Relaxed structures: Fd-3m Si(111) on P63/mmc K3P(10-10)

9 cells of Si(111) on 2 of K3P(10-10), with [1-10] along [1-210]; the film is strained by −0.1% and −2.1% in the plane and +0.7% along its normal. The learned potential PET-MAD placed the film on the substrate, for up to three pairs of terminations. DFT then relaxed up to 6 Å on each side of the interface, with the rest of the substrate held and the rest of the film rigid, and the same atoms of each slab alone.

The interface (H9K60P20Si144), relaxed in r2SCAN+rVV10:
233
Lattice="-11.2835 0 0 -5.6418 -9.967 0 0 0 64" pbc="T T F"
K -8.458 -2.489 6.929
K -2.816 -2.489 6.929
K -11.288 -5.723 8.448
K -5.646 -5.723 8.448
K -11.285 -9.231 8.456
K -5.644 -9.231 8.456
P -11.294 -2.496 8.699
P -5.652 -2.496 8.699
P -14.11 -7.479 10.077
P -8.468 -7.479 10.077
K -8.47 -4.197 10.248
K -2.828 -4.197 10.248
K -8.466 -0.791 10.255
K -2.824 -0.791 10.255
K -11.287 -7.477 11.748
K -5.645 -7.477 11.748
K -11.284 -2.501 11.912
K -5.642 -2.501 11.912
K -14.104 -9.159 13.482
K -8.463 -9.159 13.482
K -14.104 -5.792 13.482
K -8.463 -5.792 13.482
P -8.463 -2.492 13.482
P -2.821 -2.492 13.482
P -11.283 -7.475 15.111
P -5.642 -7.475 15.111
K -11.283 -4.175 15.111
K -5.642 -4.175 15.111
K -11.284 -0.808 15.111
K -5.642 -0.808 15.111
K -14.104 -7.475 16.739
K -8.463 -7.475 16.739
K -8.463 -2.492 16.739
K -2.821 -2.492 16.739
K -11.284 -9.159 18.368
K -5.642 -9.159 18.368
K -11.284 -5.792 18.368
K -5.642 -5.792 18.368
P -11.283 -2.492 18.368
P -5.642 -2.492 18.368
P -14.104 -7.475 19.997
P -8.463 -7.475 19.997
K -8.463 -4.175 19.997
K -2.821 -4.175 19.997
K -8.463 -0.808 19.997
K -2.821 -0.808 19.997
K -11.283 -7.475 21.625
K -5.642 -7.475 21.625
K -11.283 -2.492 21.625
K -5.642 -2.492 21.625
K -14.104 -9.159 23.254
K -8.463 -9.159 23.254
K -14.104 -5.792 23.254
K -8.463 -5.792 23.254
P -8.463 -2.492 23.254
P -2.821 -2.492 23.254
P -11.283 -7.475 24.883
P -5.642 -7.475 24.883
K -11.283 -4.175 24.883
K -5.642 -4.175 24.883
K -11.284 -0.808 24.883
K -5.642 -0.808 24.883
K -2.846 -2.116 26.52
K -8.479 -3.133 26.553
K -8.312 -7.601 26.863
K -3.914 -5.988 27.233
K -12.433 -9.107 27.3
P -5.755 -2.27 27.827
K -11.354 -5.89 27.933
P -11.374 -2.635 27.875
K -15.777 -9.733 28.006
P -14.273 -7.114 30.122
K -3.8 -1.156 30.07
P -8.953 -6.999 30.215
K -5.994 -4.989 30.202
K -13.3 -3.993 30.274
K -7.67 -1.546 30.288
K -6.231 -8.78 30.425
K -9.934 -3.939 30.422
K -11.567 -8.497 30.46
Si -13.707 -7.089 32.352
Si -9.513 -7.052 32.411
Si -9.762 -0.44 32.493
Si -4.134 -3.642 32.604
Si -7.781 -3.695 32.724
Si -2.148 -0.438 32.697
Si -5.943 -0.404 32.885
Si -11.616 -6.092 33.196
Si -5.945 -7.067 33.28
Si -11.602 -3.763 33.284
Si -13.571 -9.251 33.399
Si -9.645 -9.218 33.45
Si -4.029 -5.814 33.482
Si -9.649 -2.555 33.532
Si -5.911 -9.366 33.559
Si -7.881 -5.859 33.574
Si -5.945 -2.594 33.604
Si -2.281 -2.595 33.569
Si -11.619 -5.952 35.69
Si -13.502 -9.213 35.78
Si -9.73 -9.205 35.817
Si -5.961 -9.212 35.917
Si -7.859 -5.907 35.921
Si -4.085 -5.911 35.861
Si -9.733 -2.597 35.895
Si -5.968 -2.574 35.928
Si -2.214 -2.602 35.923
Si -11.623 -8.121 36.631
Si -13.457 -4.82 36.641
Si -9.78 -4.81 36.639
Si -15.351 -8.103 36.667
Si -7.861 -8.111 36.672
Si -5.963 -4.785 36.672
Si -11.611 -1.471 36.667
Si -7.854 -1.435 36.654
Si -4.089 -1.433 36.664
Si -15.374 -8.117 39.011
Si -11.612 -8.117 39.011
Si -7.851 -8.117 39.011
Si -13.493 -4.795 39.011
Si -9.732 -4.795 39.011
Si -5.971 -4.795 39.011
Si -11.612 -1.473 39.011
Si -7.851 -1.473 39.011
Si -4.09 -1.473 39.011
Si -13.492 -6.998 39.815
Si -9.731 -6.998 39.815
Si -5.97 -6.998 39.815
Si -11.612 -3.676 39.815
Si -7.85 -3.676 39.815
Si -4.089 -3.676 39.815
Si -9.731 -0.354 39.815
Si -5.97 -0.354 39.815
Si -2.209 -0.354 39.815
Si -13.493 -7.01 42.168
Si -9.732 -7.01 42.168
Si -5.971 -7.01 42.168
Si -11.612 -3.688 42.168
Si -7.851 -3.688 42.168
Si -4.09 -3.688 42.168
Si -9.732 -0.365 42.168
Si -5.971 -0.365 42.168
Si -2.209 -0.365 42.168
Si -13.492 -9.213 42.972
Si -9.731 -9.213 42.972
Si -5.97 -9.213 42.972
Si -11.612 -5.891 42.972
Si -7.85 -5.891 42.972
Si -4.089 -5.891 42.972
Si -9.731 -2.569 42.972
Si -5.97 -2.569 42.972
Si -2.209 -2.569 42.972
Si -13.493 -9.225 45.325
Si -9.732 -9.225 45.325
Si -5.971 -9.225 45.325
Si -11.612 -5.902 45.325
Si -7.851 -5.902 45.325
Si -4.09 -5.902 45.325
Si -9.732 -2.58 45.325
Si -5.971 -2.58 45.325
Si -2.209 -2.58 45.325
Si -15.373 -8.106 46.129
Si -11.612 -8.106 46.129
Si -7.851 -8.106 46.129
Si -13.492 -4.784 46.129
Si -9.731 -4.784 46.129
Si -5.97 -4.784 46.129
Si -11.612 -1.461 46.129
Si -7.851 -1.461 46.129
Si -4.089 -1.461 46.129
Si -15.374 -8.117 48.481
Si -11.612 -8.117 48.481
Si -7.851 -8.117 48.481
Si -13.493 -4.795 48.481
Si -9.732 -4.795 48.481
Si -5.971 -4.795 48.481
Si -11.612 -1.473 48.481
Si -7.851 -1.473 48.481
Si -4.09 -1.473 48.481
Si -13.492 -6.998 49.285
Si -9.731 -6.998 49.285
Si -5.97 -6.998 49.285
Si -11.612 -3.676 49.285
Si -7.85 -3.676 49.285
Si -4.089 -3.676 49.285
Si -9.731 -0.354 49.285
Si -5.97 -0.354 49.285
Si -2.209 -0.354 49.285
Si -13.493 -6.99 51.63
Si -9.732 -6.99 51.63
Si -5.971 -6.99 51.63
Si -11.613 -3.667 51.63
Si -7.851 -3.667 51.63
Si -4.09 -3.667 51.63
Si -9.732 -0.345 51.63
Si -5.971 -0.345 51.63
Si -2.209 -0.345 51.63
Si -13.492 -9.19 52.429
Si -9.731 -9.19 52.429
Si -5.97 -9.19 52.429
Si -11.611 -5.868 52.429
Si -7.85 -5.868 52.429
Si -4.089 -5.868 52.429
Si -9.731 -2.546 52.429
Si -5.97 -2.546 52.429
Si -2.208 -2.546 52.429
Si -13.501 -9.186 54.776
Si -9.74 -9.186 54.776
Si -5.979 -9.186 54.776
Si -11.62 -5.864 54.776
Si -7.859 -5.864 54.776
Si -4.098 -5.864 54.776
Si -9.74 -2.541 54.776
Si -5.979 -2.541 54.776
Si -2.217 -2.541 54.776
Si -15.381 -8.064 55.55
Si -11.62 -8.064 55.55
Si -7.858 -8.064 55.55
Si -13.5 -4.742 55.55
Si -9.739 -4.742 55.55
Si -5.978 -4.742 55.55
Si -11.62 -1.42 55.55
Si -7.858 -1.42 55.55
Si -4.097 -1.42 55.55
H -15.381 -8.057 57.043
H -11.62 -8.057 57.043
H -7.859 -8.057 57.043
H -13.501 -4.735 57.043
H -9.739 -4.735 57.043
H -5.978 -4.735 57.043
H -11.62 -1.412 57.043
H -7.859 -1.412 57.043
H -4.098 -1.412 57.043

The strained slab of Fd-3m Si(111) alone (H9Si144), relaxed in r2SCAN+rVV10:
153
Lattice="-11.2835 0 0 -5.6418 -9.967 0 0 0 38.4" pbc="T T F"
Si -9.72 -7.064 6.732
Si -4.079 -3.742 6.732
Si -9.721 -0.42 6.732
Si -13.48 -7.065 7.647
Si -5.957 -7.063 7.644
Si -11.599 -3.74 7.644
Si -7.838 -3.742 7.647
Si -5.957 -0.418 7.645
Si -2.196 -0.42 7.647
Si -5.812 -9.345 7.933
Si -9.716 -9.101 7.931
Si -11.454 -6.023 7.933
Si -4.075 -5.779 7.931
Si -5.812 -2.7 7.934
Si -9.716 -2.457 7.931
Si -13.633 -9.352 7.956
Si -7.991 -6.03 7.956
Si -2.349 -2.708 7.956
Si -13.496 -9.271 10.335
Si -9.724 -9.264 10.327
Si -5.959 -9.267 10.329
Si -11.601 -5.945 10.329
Si -7.854 -5.948 10.335
Si -4.083 -5.942 10.327
Si -9.724 -2.619 10.327
Si -5.959 -2.623 10.329
Si -2.212 -2.626 10.335
Si -7.838 -8.15 11.132
Si -15.368 -8.137 11.135
Si -11.611 -8.148 11.128
Si -13.48 -4.828 11.132
Si -9.726 -4.815 11.135
Si -5.968 -4.826 11.128
Si -11.61 -1.504 11.128
Si -7.838 -1.506 11.132
Si -4.084 -1.492 11.135
Si -15.364 -8.14 13.485
Si -11.603 -8.14 13.485
Si -7.842 -8.14 13.485
Si -13.484 -4.818 13.485
Si -9.723 -4.818 13.485
Si -5.962 -4.818 13.485
Si -11.603 -1.496 13.485
Si -7.842 -1.496 13.485
Si -4.081 -1.496 13.485
Si -13.483 -7.022 14.289
Si -9.722 -7.022 14.289
Si -5.961 -7.022 14.289
Si -11.602 -3.699 14.289
Si -7.841 -3.699 14.289
Si -4.08 -3.699 14.289
Si -9.722 -0.377 14.289
Si -5.961 -0.377 14.289
Si -2.2 -0.377 14.289
Si -13.484 -7.033 16.642
Si -9.723 -7.033 16.642
Si -5.962 -7.033 16.642
Si -11.603 -3.711 16.642
Si -7.842 -3.711 16.642
Si -4.081 -3.711 16.642
Si -9.723 -0.388 16.642
Si -5.962 -0.388 16.642
Si -2.2 -0.388 16.642
Si -13.483 -9.236 17.446
Si -9.722 -9.236 17.446
Si -5.961 -9.236 17.446
Si -11.602 -5.914 17.446
Si -7.841 -5.914 17.446
Si -4.08 -5.914 17.446
Si -9.722 -2.592 17.446
Si -5.961 -2.592 17.446
Si -2.2 -2.592 17.446
Si -13.484 -9.248 19.798
Si -9.723 -9.248 19.798
Si -5.962 -9.248 19.798
Si -11.603 -5.926 19.798
Si -7.842 -5.926 19.798
Si -4.081 -5.926 19.798
Si -9.723 -2.603 19.798
Si -5.962 -2.603 19.798
Si -2.2 -2.603 19.798
Si -15.364 -8.129 20.602
Si -11.602 -8.129 20.602
Si -7.841 -8.129 20.602
Si -13.483 -4.807 20.602
Si -9.722 -4.807 20.602
Si -5.961 -4.807 20.602
Si -11.602 -1.484 20.602
Si -7.841 -1.484 20.602
Si -4.08 -1.484 20.602
Si -15.364 -8.14 22.955
Si -11.603 -8.14 22.955
Si -7.842 -8.14 22.955
Si -13.484 -4.818 22.955
Si -9.723 -4.818 22.955
Si -5.962 -4.818 22.955
Si -11.603 -1.496 22.955
Si -7.842 -1.496 22.955
Si -4.081 -1.496 22.955
Si -13.483 -7.022 23.759
Si -9.722 -7.022 23.759
Si -5.961 -7.022 23.759
Si -11.602 -3.699 23.759
Si -7.841 -3.699 23.759
Si -4.08 -3.699 23.759
Si -9.722 -0.377 23.759
Si -5.961 -0.377 23.759
Si -2.2 -0.377 23.759
Si -13.484 -7.013 26.103
Si -9.723 -7.013 26.103
Si -5.962 -7.013 26.103
Si -11.603 -3.691 26.103
Si -7.842 -3.691 26.103
Si -4.081 -3.691 26.103
Si -9.723 -0.368 26.103
Si -5.962 -0.368 26.103
Si -2.2 -0.368 26.103
Si -13.483 -9.213 26.902
Si -9.722 -9.213 26.902
Si -5.961 -9.213 26.902
Si -11.602 -5.891 26.902
Si -7.841 -5.891 26.902
Si -4.08 -5.891 26.902
Si -9.722 -2.569 26.902
Si -5.961 -2.569 26.902
Si -2.199 -2.569 26.902
Si -13.492 -9.209 29.25
Si -9.731 -9.209 29.25
Si -5.97 -9.209 29.25
Si -11.611 -5.887 29.25
Si -7.85 -5.887 29.25
Si -4.089 -5.887 29.25
Si -9.731 -2.564 29.25
Si -5.97 -2.564 29.25
Si -2.208 -2.564 29.25
Si -15.372 -8.087 30.023
Si -11.61 -8.087 30.023
Si -7.849 -8.087 30.023
Si -13.491 -4.765 30.023
Si -9.73 -4.765 30.023
Si -5.969 -4.765 30.023
Si -11.61 -1.443 30.023
Si -7.849 -1.443 30.023
Si -4.088 -1.443 30.023
H -15.372 -8.08 31.517
H -11.611 -8.08 31.517
H -7.85 -8.08 31.517
H -13.491 -4.758 31.517
H -9.73 -4.758 31.517
H -5.969 -4.758 31.517
H -11.611 -1.435 31.517
H -7.85 -1.435 31.517
H -4.088 -1.435 31.517
